Relaxed structures from a DFT study of C at the asymmetric 52.2° grain boundary (3 -4 0)/(2 -11 10) (Σ75) in fcc Cu

They can include metastable forms and reference structures, such as a clean host or a free molecule. Learned potentials proposed many of the starting structures, and made any amorphous part.

A form of the boundary (4 C and 245 Cu atoms), relaxed in r2SCAN:
249
Lattice="9.1162 0 0 2.1037 10.5187 -0.001 2.2807 0.8378 29.9137" pbc="T T T"
Cu 0 0 0
Cu 1.411 7.026 0.006
Cu 6.654 0.485 0.362
Cu 7.357 3.995 0.358
Cu 8.069 7.512 0.355
Cu 4.203 0.968 0.738
Cu 4.907 4.488 0.722
Cu 5.617 8.005 0.71
Cu 2.449 4.98 1.049
Cu 1.747 1.462 1.056
Cu 3.161 8.494 1.072
Cu 8.396 1.952 1.442
Cu 9.124 5.479 1.429
Cu 9.818 8.982 1.44
Cu 5.948 2.443 1.783
Cu 6.661 5.977 1.779
Cu 7.357 9.461 1.791
Cu 3.512 2.931 2.139
Cu 4.209 6.467 2.123
Cu 4.901 9.943 2.165
Cu 1.033 3.425 2.475
Cu 1.767 6.961 2.514
Cu 2.44 10.445 2.487
Cu 7.714 3.945 2.827
Cu 6.995 0.392 2.884
Cu 8.42 7.45 2.851
Cu 5.272 4.435 3.232
Cu 5.949 7.933 3.229
Cu 4.548 0.867 3.266
Cu 2.096 1.388 3.529
Cu 2.792 4.904 3.485
Cu 3.503 8.414 3.614
Cu 9.495 5.443 3.929
Cu 8.74 1.882 3.969
Cu 10.159 8.885 3.953
Cu 6.299 2.396 4.225
Cu 7.032 5.936 4.272
Cu 7.678 9.364 4.353
Cu 3.902 2.855 4.624
Cu 4.507 6.368 4.588
Cu 5.237 9.854 4.748
Cu 1.357 3.35 4.926
Cu 2.767 10.38 4.929
Cu 2.11 6.893 5.108
Cu 8.082 3.914 5.258
Cu 7.374 0.324 5.377
Cu 8.741 7.37 5.371
Cu 4.858 0.822 5.782
Cu 5.754 4.558 5.848
Cu 6.136 7.733 5.768
Cu 3.054 4.702 5.863
Cu 2.398 1.383 5.955
Cu 3.772 8.427 6.259
Cu 9.768 5.313 6.453
Cu 10.336 8.877 6.501
Cu 6.757 2.348 6.557
Cu 9.225 2.169 6.746
Cu 7.779 9.111 6.91
Cu 4.33 6.214 7.024
Cu 4.346 3.032 7.193
Cu 7.635 6.56 7.347
Cu 2.902 10.446 7.275
Cu 5.299 10.089 7.612
C 5.563 1.348 7.741
Cu 7.949 4.163 7.654
Cu 2.088 6.971 7.709
Cu 7.55 0.337 8.049
C 7.204 10.636 8.01
Cu 2.386 4.509 8.118
Cu 2.409 2.018 8.227
Cu 5.622 7.732 8.272
Cu 5.871 5.156 8.496
Cu 9.202 8.193 8.664
Cu 6.289 2.758 8.87
Cu 9.415 5.706 8.938
Cu 3.422 8.743 9.024
Cu 9.626 3.211 9.142
Cu 0.818 0.738 9.406
Cu 3.785 6.238 9.419
Cu 7.065 9.343 9.544
Cu 4.099 3.735 9.645
Cu 4.396 1.286 9.655
Cu 7.316 6.8 9.83
Cu 7.632 4.318 10.131
Cu 10.388 9.745 10.203
Cu 7.961 1.765 10.283
Cu 10.824 7.277 10.288
Cu 1.995 4.777 10.547
Cu 4.832 10.276 10.588
Cu 2.325 2.289 10.694
Cu 5.204 7.822 10.724
Cu 5.522 5.313 10.989
Cu 5.861 2.816 11.236
Cu 8.682 8.315 11.219
Cu 8.324 10.831 11.187
Cu 9.041 5.839 11.456
Cu 9.372 3.324 11.66
Cu 3.098 8.837 11.67
Cu 9.726 0.803 11.787
Cu 3.428 6.339 11.894
Cu 3.749 3.839 12.117
Cu 6.587 9.349 12.14
Cu 4.103 1.324 12.154
Cu 6.93 6.85 12.346
Cu 7.278 4.367 12.598
Cu 7.614 1.851 12.736
Cu 10.071 9.862 12.714
Cu 10.449 7.382 12.803
Cu 10.78 4.875 13.031
Cu 2.008 2.363 13.194
Cu 4.495 10.369 13.176
Cu 4.835 7.882 13.259
Cu 5.169 5.38 13.482
Cu 5.504 2.883 13.677
Cu 8.333 8.395 13.74
Cu 7.966 10.896 13.696
Cu 8.689 5.908 13.948
Cu 9.023 3.398 14.148
Cu 9.372 0.894 14.236
Cu 11.846 8.92 14.211
Cu 3.073 6.417 14.391
Cu 3.403 3.907 14.605
Cu 3.771 1.407 14.686
Cu 6.237 9.422 14.691
Cu 6.581 6.925 14.842
Cu 6.919 4.429 15.071
Cu 7.263 1.932 15.222
Cu 9.73 9.946 15.228
Cu 10.098 7.447 15.309
Cu 10.428 4.937 15.523
Cu 1.655 2.434 15.703
Cu 4.128 10.46 15.678
Cu 4.477 7.956 15.766
Cu 4.812 5.446 15.966
Cu 5.535 0.458 16.218
Cu 5.168 2.959 16.174
Cu 7.996 8.471 16.236
Cu 8.332 5.974 16.432
Cu 9.005 0.985 16.738
Cu 8.666 3.472 16.654
Cu 11.493 8.991 16.719
Cu 2.721 6.478 16.883
Cu 3.052 3.972 17.111
Cu 3.43 1.492 17.2
Cu 5.887 9.502 17.177
Cu 6.223 6.987 17.316
Cu 6.571 4.504 17.568
Cu 6.914 2.005 17.774
Cu 9.751 7.515 17.797
Cu 9.398 10.03 17.76
Cu 10.073 5.015 18.02
Cu 3.775 10.551 18.127
Cu 10.403 2.517 18.244
Cu 4.129 8.03 18.254
Cu 4.46 5.514 18.458
Cu 4.818 3.038 18.695
Cu 7.64 8.537 18.678
Cu 7.281 11.042 18.726
Cu 7.979 6.041 18.924
Cu 8.297 3.531 19.189
Cu 11.176 9.065 19.22
Cu 8.669 1.078 19.326
Cu 11.506 6.577 19.367
Cu 2.676 4.076 19.626
Cu 5.54 9.589 19.631
Cu 3.112 1.609 19.711
Cu 5.869 7.036 19.783
Cu 6.184 4.554 20.084
Cu 9.402 7.619 20.269
Cu 9.105 10.067 20.259
Cu 6.436 2.011 20.37
Cu 9.716 5.116 20.494
Cu 12.683 10.615 20.508
Cu 3.874 8.143 20.771
Cu 10.078 2.611 20.889
Cu 4.086 5.648 20.975
Cu 7.212 8.595 21.044
Cu 4.298 3.161 21.25
Cu 7.629 6.198 21.418
Cu 7.879 3.621 21.642
Cu 11.092 9.335 21.686
Cu 11.115 6.845 21.796
C 6.297 0.718 21.903
Cu 5.95 11.017 21.865
Cu 11.413 4.383 22.205
C 7.938 10.005 22.173
Cu 8.202 1.265 22.302
Cu 5.552 7.191 22.26
Cu 10.599 0.908 22.639
Cu 5.866 4.794 22.567
Cu 9.155 8.322 22.721
Cu 9.17 5.14 22.89
Cu 5.721 2.242 23.004
Cu 4.276 9.185 23.168
Cu 3.165 2.477 23.413
Cu 6.744 9.006 23.357
Cu 3.733 6.04 23.46
Cu 9.728 2.927 23.655
Cu 11.103 9.971 23.958
Cu 7.364 3.621 24.145
Cu 10.447 6.652 24.05
Cu 7.747 6.796 24.066
Cu 8.643 10.532 24.132
Cu 4.76 3.983 24.542
Cu 6.127 11.03 24.537
Cu 5.419 7.44 24.656
Cu 11.39 4.461 24.806
Cu 10.734 0.974 24.985
Cu 12.143 8.004 24.988
Cu 8.263 1.5 25.166
Cu 8.994 4.986 25.326
Cu 9.599 8.499 25.289
Cu 5.823 1.99 25.561
Cu 6.469 5.418 25.641
Cu 7.202 8.958 25.689
Cu 4.76 9.471 25.945
Cu 3.342 2.469 25.961
Cu 4.006 5.91 25.985
Cu 9.997 2.94 26.3
Cu 10.709 6.45 26.429
Cu 11.405 9.965 26.384
Cu 8.953 10.486 26.648
Cu 7.552 3.421 26.685
Cu 8.229 6.919 26.682
Cu 6.506 10.961 27.03
Cu 5.08 3.904 27.063
Cu 5.787 7.408 27.087
Cu 11.061 0.909 27.427
Cu 11.734 4.393 27.399
Cu 12.468 7.928 27.439
Cu 8.6 1.411 27.749
Cu 9.292 4.886 27.791
Cu 9.989 8.423 27.775
Cu 6.144 1.893 28.122
Cu 6.839 5.377 28.135
Cu 7.552 8.91 28.13
Cu 3.682 2.372 28.474
Cu 4.376 5.875 28.484
Cu 5.105 9.402 28.471
Cu 10.34 2.86 28.842
Cu 11.052 6.374 28.864
Cu 11.754 9.892 28.858
Cu 7.884 3.349 29.204
Cu 8.594 6.866 29.192
Cu 9.298 10.386 29.176
Cu 5.432 3.842 29.559
Cu 6.144 7.359 29.556
Cu 6.847 10.868 29.552
Cu 12.09 4.328 29.908

The clean boundary (249 Cu atoms), relaxed in r2SCAN:
249
Lattice="9.1162 0 0 2.1037 10.5187 0 2.8116 0.6693 30.0982" pbc="T T T"
Cu 0 0 0
Cu 1.408 7.019 0.011
Cu 6.655 0.491 0.371
Cu 7.363 4 0.374
Cu 8.063 7.503 0.359
Cu 4.202 0.979 0.714
Cu 4.91 4.493 0.72
Cu 5.61 7.991 0.706
Cu 2.451 4.984 1.049
Cu 1.748 1.465 1.058
Cu 3.153 8.487 1.062
Cu 8.397 1.957 1.438
Cu 9.12 5.481 1.438
Cu 9.807 8.978 1.437
Cu 5.955 2.461 1.793
Cu 6.665 5.969 1.798
Cu 7.35 9.455 1.794
Cu 3.505 2.949 2.144
Cu 4.204 6.46 2.122
Cu 4.897 9.941 2.141
Cu 1.036 3.434 2.451
Cu 1.752 6.961 2.508
Cu 2.433 10.439 2.486
Cu 6.979 0.398 2.888
Cu 7.721 3.954 2.873
Cu 8.412 7.442 2.867
Cu 4.537 0.895 3.199
Cu 5.271 4.447 3.243
Cu 5.944 7.913 3.221
Cu 2.094 1.379 3.539
Cu 2.795 4.93 3.512
Cu 3.486 8.41 3.577
Cu 8.719 1.872 3.917
Cu 9.487 5.44 3.943
Cu 10.143 8.902 3.948
Cu 6.299 2.409 4.255
Cu 7.042 5.941 4.338
Cu 7.662 9.343 4.327
Cu 3.876 2.89 4.645
Cu 4.533 6.397 4.619
Cu 5.217 9.839 4.667
Cu 1.366 3.347 4.853
Cu 2.751 10.362 4.956
Cu 2.103 6.917 5.067
Cu 7.262 0.281 5.423
Cu 8.094 3.922 5.353
Cu 8.778 7.385 5.4
Cu 4.84 0.824 5.622
Cu 5.706 4.479 5.793
Cu 6.218 7.804 5.786
Cu 3.09 4.806 5.928
Cu 2.448 1.309 6.005
Cu 3.794 8.362 6.162
Cu 8.986 1.765 6.386
Cu 9.846 5.389 6.477
Cu 10.415 8.882 6.512
Cu 6.632 2.328 6.632
Cu 7.924 9.153 6.927
Cu 7.564 6.145 7.111
Cu 4.599 6.25 7.093
Cu 4.329 3.03 7.216
Cu 1.582 3.186 7.186
Cu 5.486 9.839 7.268
Cu 3.062 10.354 7.365
Cu 2.293 7.03 7.717
Cu 8.271 3.801 7.78
Cu 5.256 0.73 7.917
Cu 7.675 0.284 8.096
Cu 2.814 4.755 8.331
Cu 6.018 7.716 8.312
Cu 2.923 1.535 8.472
Cu 6.036 4.873 8.499
Cu 9.276 8.005 8.611
Cu 9.633 5.543 8.949
Cu 6.466 2.516 8.971
Cu 3.76 8.679 9.052
Cu 10.026 3.084 9.414
Cu 1.055 0.603 9.53
Cu 4.174 6.266 9.525
Cu 7.349 9.315 9.59
Cu 4.34 3.58 9.764
Cu 7.544 6.592 9.815
Cu 4.731 1.191 10.101
Cu 10.582 9.585 10.142
Cu 7.881 4.147 10.196
Cu 11.061 7.15 10.256
Cu 8.209 1.649 10.353
Cu 2.296 4.702 10.697
Cu 5.093 10.186 10.684
Cu 5.548 7.775 10.8
Cu 2.603 2.162 10.899
Cu 5.794 5.198 11.06
Cu 8.914 8.167 11.223
Cu 8.641 10.703 11.299
Cu 6.144 2.728 11.382
Cu 9.292 5.712 11.49
Cu 3.34 8.73 11.666
Cu 9.621 3.223 11.815
Cu 9.961 0.705 11.889
Cu 3.714 6.266 11.969
Cu 6.87 9.288 12.23
Cu 4.025 3.753 12.253
Cu 4.376 1.252 12.429
Cu 7.198 6.75 12.393
Cu 7.537 4.275 12.698
Cu 10.346 9.727 12.739
Cu 7.884 1.752 12.85
Cu 10.709 7.264 12.822
Cu 11.039 4.783 13.149
Cu 5.112 7.803 13.308
Cu 4.738 10.277 13.258
Cu 2.263 2.282 13.358
Cu 5.438 5.301 13.579
Cu 5.781 2.805 13.83
Cu 8.598 8.296 13.774
Cu 8.257 10.806 13.807
Cu 8.947 5.812 14.014
Cu 12.116 8.817 14.241
Cu 9.637 0.803 14.335
Cu 9.277 3.311 14.287
Cu 3.343 6.33 14.461
Cu 3.673 3.834 14.749
Cu 6.499 9.348 14.755
Cu 4.026 1.34 14.858
Cu 6.849 6.841 14.908
Cu 7.182 4.347 15.19
Cu 10.006 9.848 15.24
Cu 7.533 1.84 15.344
Cu 10.359 7.354 15.349
Cu 10.689 4.858 15.637
Cu 4.755 7.877 15.811
Cu 4.395 10.385 15.763
Cu 1.916 2.371 15.857
Cu 5.085 5.376 16.084
Cu 5.775 0.382 16.291
Cu 5.433 2.892 16.324
Cu 8.25 8.383 16.268
Cu 8.594 5.887 16.519
Cu 11.769 8.906 16.74
Cu 9.293 0.911 16.841
Cu 8.92 3.385 16.79
Cu 2.992 6.405 16.95
Cu 6.148 9.436 17.248
Cu 3.323 3.924 17.276
Cu 3.685 1.461 17.359
Cu 6.495 6.913 17.4
Cu 6.834 4.438 17.705
Cu 9.656 9.936 17.669
Cu 10.007 7.435 17.845
Cu 7.161 1.9 17.868
Cu 10.318 4.922 18.129
Cu 4.071 10.483 18.209
Cu 4.41 7.965 18.283
Cu 10.691 2.458 18.432
Cu 4.74 5.476 18.608
Cu 7.888 8.46 18.716
Cu 5.391 0.485 18.799
Cu 5.118 3.021 18.875
Cu 8.238 5.99 19.039
Cu 11.428 9.025 19.199
Cu 8.484 3.413 19.299
Cu 8.939 1.002 19.414
Cu 11.736 6.486 19.401
Cu 5.823 9.539 19.746
Cu 2.971 4.038 19.842
Cu 6.151 7.041 19.903
Cu 3.45 1.603 19.956
Cu 9.301 9.997 19.997
Cu 6.487 4.596 20.284
Cu 9.692 7.608 20.335
Cu 6.682 1.873 20.508
Cu 9.858 4.922 20.573
Cu 12.976 10.585 20.568
Cu 4.006 8.104 20.684
Cu 10.272 2.509 21.046
Cu 4.399 5.645 21.149
Cu 7.566 8.672 21.127
Cu 4.756 3.183 21.487
Cu 7.996 6.315 21.6
Cu 11.108 9.653 21.626
Cu 8.014 3.472 21.786
Cu 11.218 6.433 21.767
Cu 6.356 10.904 22.003
Cu 8.776 10.458 22.181
Cu 5.76 7.387 22.318
Cu 11.738 4.158 22.381
Cu 10.969 0.834 22.733
Cu 8.545 1.349 22.83
Cu 12.45 8.002 22.912
Cu 9.702 8.158 22.882
Cu 9.432 4.938 23.005
Cu 6.467 5.043 22.987
Cu 6.108 2.035 23.171
Cu 7.4 8.86 23.467
Cu 3.616 2.306 23.586
Cu 4.186 5.799 23.621
Cu 5.045 9.423 23.712
Cu 10.237 2.826 23.936
Cu 11.584 9.879 24.093
Cu 10.941 6.382 24.17
Cu 7.813 3.384 24.312
Cu 8.325 6.709 24.305
Cu 9.191 10.364 24.476
Cu 5.253 3.803 24.699
Cu 5.938 7.266 24.745
Cu 6.77 10.907 24.675
Cu 11.928 4.271 25.032
Cu 11.281 0.826 25.142
Cu 12.665 7.841 25.246
Cu 8.815 1.349 25.431
Cu 9.499 4.791 25.48
Cu 10.156 8.298 25.453
Cu 6.369 1.845 25.771
Cu 6.99 5.247 25.76
Cu 7.732 8.779 25.843
Cu 3.889 2.286 26.15
Cu 4.544 5.748 26.156
Cu 5.313 9.316 26.181
Cu 10.545 2.778 26.521
Cu 11.236 6.258 26.586
Cu 11.938 9.809 26.559
Cu 8.087 3.274 26.878
Cu 8.76 6.74 26.856
Cu 9.494 10.293 26.899
Cu 5.619 3.746 27.232
Cu 6.311 7.234 27.225
Cu 7.053 10.79 27.21
Cu 11.599 0.748 27.612
Cu 12.28 4.227 27.59
Cu 12.995 7.753 27.647
Cu 9.135 1.247 27.957
Cu 9.828 4.728 27.976
Cu 10.526 8.239 27.954
Cu 6.682 1.733 28.304
Cu 7.367 5.219 28.3
Cu 8.077 8.727 28.305
Cu 4.224 2.21 28.662
Cu 4.912 5.707 28.66
Cu 5.634 9.231 28.66
Cu 10.878 2.701 29.037
Cu 11.58 6.204 29.05
Cu 12.283 9.723 29.04
Cu 8.422 3.197 29.393
Cu 9.122 6.695 29.378
Cu 9.829 10.209 29.384
Cu 5.969 3.685 29.74
Cu 6.669 7.188 29.724
Cu 7.377 10.697 29.727
Cu 12.623 4.169 30.087

The guest in the perfect crystal (1 C and 144 Cu atoms), relaxed in r2SCAN:
145
Lattice="13.1378 0 0 0.2433 13.1355 0 6.0823 -6.6827 9.5367" pbc="T T T"
Cu 13.36 13.101 0.005
Cu 8.522 11.762 0.133
Cu 10.945 12.441 0.071
Cu 6.093 11.081 0.198
Cu 1.212 9.699 0.334
Cu 3.65 10.404 0.266
Cu 11.921 9.017 0.404
Cu 7.053 7.667 0.529
Cu 9.486 8.342 0.465
Cu 4.627 6.99 0.604
Cu 12.877 5.628 0.745
Cu 2.195 6.323 0.678
Cu 10.453 4.925 0.797
Cu 5.622 3.56 0.933
Cu 8.031 4.239 0.86
Cu 11.409 1.485 1.131
Cu 13.788 2.163 1.147
Cu 3.241 2.899 1.079
Cu 9 0.803 1.192
Cu 4.153 -0.582 1.338
Cu 6.577 0.116 1.262
Cu 1.941 11.858 1.408
Cu 10.218 10.509 1.525
Cu 12.647 11.186 1.465
Cu 7.786 9.836 1.59
Cu 2.92 8.481 1.733
Cu 5.35 9.162 1.654
Cu 13.619 7.787 1.804
Cu 8.753 6.411 1.919
Cu 11.182 7.1 1.862
Cu 6.328 5.735 1.985
Cu 3.903 5.069 2.076
Cu 9.724 2.988 2.248
Cu 12.143 3.686 2.2
Cu 14.593 4.381 2.154
Cu 7.306 2.296 2.315
Cu 4.888 1.604 2.403
Cu 13.126 0.22 2.537
Cu 2.44 0.912 2.484
Cu 8.277 -1.128 2.645
Cu 10.704 -0.45 2.583
Cu 5.846 -1.812 2.718
Cu 3.65 10.642 2.794
Cu 11.915 9.267 2.927
Cu 14.352 9.949 2.865
Cu 7.051 7.906 3.038
Cu 9.483 8.585 2.976
Cu 4.625 7.231 3.124
Cu 15.326 6.546 3.192
Cu 10.451 5.164 3.312
Cu 12.888 5.852 3.256
Cu 5.591 3.788 3.439
Cu 8.021 4.472 3.371
Cu 3.17 3.111 3.545
Cu 11.441 1.738 3.633
Cu 13.864 2.424 3.608
Cu 9.009 1.051 3.699
Cu 4.141 -0.324 3.848
Cu 6.58 0.363 3.776
Cu 14.835 -1.01 3.918
Cu 9.974 -2.37 4.036
Cu 12.402 -1.697 3.987
Cu 7.786 10.082 4.102
Cu 5.351 9.402 4.17
Cu 13.62 8.024 4.322
Cu 16.058 8.713 4.254
Cu 8.752 6.646 4.429
Cu 11.19 7.332 4.372
Cu 6.322 5.96 4.494
Cu 14.603 4.605 4.649
Cu 3.896 5.292 4.584
Cu 12.166 3.919 4.706
Cu 7.298 2.538 4.824
Cu 9.735 3.227 4.756
Cu 4.867 1.849 4.909
Cu 13.138 0.485 5.042
Cu 15.57 1.169 4.976
Cu 10.711 -0.186 5.091
Cu 5.834 -1.561 5.23
Cu 8.277 -0.874 5.159
Cu 16.533 -2.247 5.302
Cu 11.671 -3.623 5.445
Cu 14.103 -2.935 5.379
Cu 7.048 8.14 5.535
Cu 9.491 8.827 5.47
Cu 4.626 7.462 5.638
Cu 15.334 6.779 5.708
Cu 10.467 5.398 5.822
Cu 12.905 6.087 5.766
Cu 8.03 4.706 5.886
Cu 16.305 3.346 6.04
Cu 5.593 4.021 5.954
Cu 13.873 2.666 6.101
Cu 9.004 1.302 6.213
Cu 11.442 1.984 6.151
Cu 6.569 0.609 6.284
Cu 14.836 -0.756 6.433
Cu 17.267 -0.073 6.36
Cu 9.987 -2.103 6.54
Cu 12.41 -1.434 6.495
Cu 7.535 -2.796 6.593
Cu 5.087 -3.49 6.676
Cu 15.807 -4.18 6.763
Cu 13.632 8.264 6.831
Cu 8.764 6.871 6.925
Cu 11.213 7.565 6.878
Cu 6.317 6.184 7.003
Cu 17.028 5.517 7.093
Cu 12.174 4.152 7.216
Cu 14.603 4.841 7.159
Cu 7.299 2.771 7.345
Cu 9.737 3.464 7.274
Cu 4.869 2.09 7.424
Cu 15.571 1.415 7.488
Cu 10.709 0.065 7.613
Cu 13.138 0.742 7.553
Cu 5.823 -1.304 7.74
Cu 8.278 -0.609 7.671
Cu 16.536 -2 7.816
Cu 9.326 -4.045 7.93
Cu 11.706 -3.369 7.947
Cu 14.114 -2.687 7.886
Cu 6.735 -4.782 8.004
Cu 17.492 -5.444 8.145
Cu 15.326 7.013 8.218
Cu 10.48 5.623 8.333
Cu 12.903 6.327 8.281
Cu 8.024 4.927 8.4
Cu 16.304 3.585 8.549
Cu 18.73 4.263 8.475
Cu 13.872 2.909 8.613
Cu 9.007 1.553 8.743
Cu 11.436 2.234 8.674
Cu 6.57 0.847 8.812
Cu 14.835 -0.51 8.945
Cu 17.265 0.17 8.879
Cu 12.412 -1.189 9.007
Cu 7.511 -2.458 9.138
Cu 9.997 -1.849 9.074
Cu 18.212 -3.243 9.205
Cu 13.389 -4.626 9.342
C 8.031 -4.284 9.308
Cu 15.807 -3.941 9.273
Cu 10.982 -5.324 9.411
Cu 8.545 -6.113 9.478

The guest in the perfect crystal (1 C and 143 Cu atoms), relaxed in r2SCAN:
144
Lattice="13.1378 0 0 0.2433 13.1355 0 6.0823 -6.6827 9.5367" pbc="T T T"
Cu 8.514 11.764 0.13
Cu 10.96 12.453 0.058
Cu 6.084 11.075 0.192
Cu 1.205 9.685 0.316
Cu 3.654 10.376 0.25
Cu 11.921 9.029 0.388
Cu 7.053 7.66 0.527
Cu 9.49 8.344 0.456
Cu 4.619 6.976 0.592
Cu 12.886 5.594 0.72
Cu 2.187 6.292 0.654
Cu 10.448 4.921 0.786
Cu 5.593 3.55 0.922
Cu 8.022 4.232 0.857
Cu 13.826 2.252 1.036
Cu 3.171 2.885 0.981
C 1.054 0.401 1.061
Cu 11.425 1.483 1.104
Cu 9.003 0.804 1.186
Cu 4.157 -0.576 1.319
Cu 6.572 0.122 1.256
Cu 12.643 11.201 1.438
Cu 1.954 11.797 1.376
Cu 10.221 10.522 1.515
Cu 7.789 9.832 1.583
Cu 2.914 8.464 1.717
Cu 5.355 9.146 1.651
Cu 11.187 7.09 1.847
Cu 13.615 7.764 1.781
Cu 8.751 6.411 1.909
Cu 3.888 5.044 2.05
Cu 6.319 5.726 1.98
Cu 14.591 4.374 2.116
Cu 9.722 2.986 2.245
Cu 12.143 3.682 2.182
Cu 7.293 2.3 2.313
Cu 4.864 1.616 2.38
Cu 2.439 0.933 2.457
Cu 8.259 -1.131 2.648
Cu 10.675 -0.448 2.577
Cu 13.059 0.226 2.56
Cu 5.834 -1.818 2.714
Cu 3.652 10.621 2.784
Cu 11.914 9.261 2.909
Cu 14.343 9.93 2.85
Cu 7.049 7.9 3.046
Cu 9.485 8.581 2.97
Cu 4.615 7.218 3.111
Cu 12.883 5.846 3.245
Cu 15.32 6.538 3.177
Cu 10.449 5.161 3.302
Cu 5.587 3.794 3.439
Cu 8.017 4.475 3.373
Cu 3.154 3.11 3.506
Cu 11.406 1.742 3.642
Cu 13.852 2.435 3.588
Cu 8.981 1.052 3.703
Cu 4.132 -0.322 3.839
Cu 6.558 0.364 3.769
Cu 14.836 -1.023 3.923
Cu 9.965 -2.383 4.034
Cu 12.389 -1.707 3.978
Cu 7.778 10.07 4.1
Cu 16.054 8.702 4.246
Cu 5.351 9.383 4.175
Cu 13.617 8.015 4.306
Cu 8.751 6.649 4.422
Cu 11.18 7.332 4.369
Cu 6.316 5.966 4.495
Cu 14.588 4.601 4.632
Cu 3.885 5.284 4.569
Cu 12.151 3.911 4.697
Cu 7.282 2.545 4.83
Cu 9.714 3.229 4.762
Cu 4.853 1.86 4.893
Cu 13.122 0.487 5.044
Cu 15.563 1.172 4.965
Cu 10.697 -0.198 5.088
Cu 5.838 -1.571 5.228
Cu 8.266 -0.884 5.153
Cu 3.406 -2.258 5.298
Cu 11.671 -3.631 5.431
Cu 14.103 -2.945 5.365
Cu 9.483 8.827 5.484
Cu 4.621 7.455 5.635
Cu 7.051 8.135 5.568
Cu 15.322 6.771 5.696
Cu 10.456 5.397 5.816
Cu 12.886 6.086 5.762
Cu 8.015 4.72 5.895
Cu 16.293 3.352 6.022
Cu 5.585 4.036 5.961
Cu 13.862 2.665 6.09
Cu 8.993 1.296 6.214
Cu 11.425 1.981 6.154
Cu 6.561 0.612 6.28
Cu 14.832 -0.76 6.419
Cu 17.266 -0.077 6.351
Cu 9.971 -2.13 6.543
Cu 12.403 -1.451 6.489
Cu 7.539 -2.818 6.614
Cu 5.103 -3.509 6.69
Cu 15.805 -4.186 6.754
Cu 13.62 8.26 6.826
Cu 8.754 6.888 6.925
Cu 11.184 7.576 6.887
Cu 6.315 6.207 7.028
Cu 14.597 4.841 7.149
Cu 17.034 5.528 7.093
Cu 12.164 4.152 7.212
Cu 9.726 3.468 7.277
Cu 4.859 2.095 7.408
Cu 7.292 2.787 7.351
Cu 13.133 0.733 7.549
Cu 15.57 1.418 7.48
Cu 10.704 0.045 7.604
Cu 5.83 -1.324 7.732
Cu 8.265 -0.64 7.666
Cu 16.533 -2.003 7.807
Cu 11.676 -3.376 7.943
Cu 14.107 -2.694 7.883
Cu 9.248 -4.054 7.993
Cu 17.52 -5.447 8.147
Cu 6.795 -4.763 8.069
Cu 15.333 7.014 8.213
Cu 10.472 5.635 8.327
Cu 12.901 6.327 8.277
Cu 8.008 4.962 8.399
Cu 16.305 3.598 8.539
Cu 5.595 4.287 8.475
Cu 13.871 2.91 8.605
Cu 9.001 1.527 8.729
Cu 11.435 2.219 8.667
Cu 6.565 0.838 8.797
Cu 14.835 -0.514 8.932
Cu 17.272 0.166 8.87
Cu 12.405 -1.197 9.003
Cu 7.537 -2.557 9.12
Cu 9.972 -1.879 9.062
Cu 18.227 -3.247 9.186
Cu 13.386 -4.627 9.334
Cu 15.818 -3.945 9.267
Cu 8.559 -5.993 9.39
Cu 10.963 -5.31 9.394
